Relaxed crystal structures

TiTaSi (Fddd), relaxed in r2SCAN:
{"group": "Fddd", "origin": 2, "cell": {"a": 4.998, "b": 8.63, "c": 17.552}, "sites": [["Ti", "16f", 0.125, 0.2961, 0.125], ["Ta", "16g", 0.125, 0.125, 0.5465], ["Si", "16g", 0.125, 0.125, 0.0008]]}

Th2Ta3Si4 (P21/c), relaxed in r2SCAN:
{"group": "P2_1/c", "cell": {"a": 7.162, "b": 7.163, "c": 7.047, "beta": 109.35}, "sites": [["Th", "4e", 0.3109, 0.1698, 0.4374], ["Ta", "2a", 0, 0, 0], ["Ta", "4e", 0.2435, 0.6678, 0.2508], ["Si", "4e", 0.0034, 0.628, 0.873], ["Si", "4e", 0.4098, 0.5455, 0.6305]]}

TaFeSi (Pnma), relaxed in r2SCAN:
{"group": "Pnma", "cell": {"a": 6.292, "b": 3.513, "c": 7.402}, "sites": [["Ta", "4c", 0.0329, 0.25, 0.1681], ["Fe", "4c", 0.1374, 0.25, 0.5639], ["Si", "4c", 0.2672, 0.25, 0.8697]]}

TiTaSi (Fmmm), relaxed in r2SCAN:
{"group": "Fmmm", "cell": {"a": 8.745, "b": 8.643, "c": 4.993}, "sites": [["Ta", "8g", 0.1573, 0, 0], ["Ti", "8h", 0, 0.3393, 0], ["Si", "8f", 0.25, 0.25, 0.25]]}
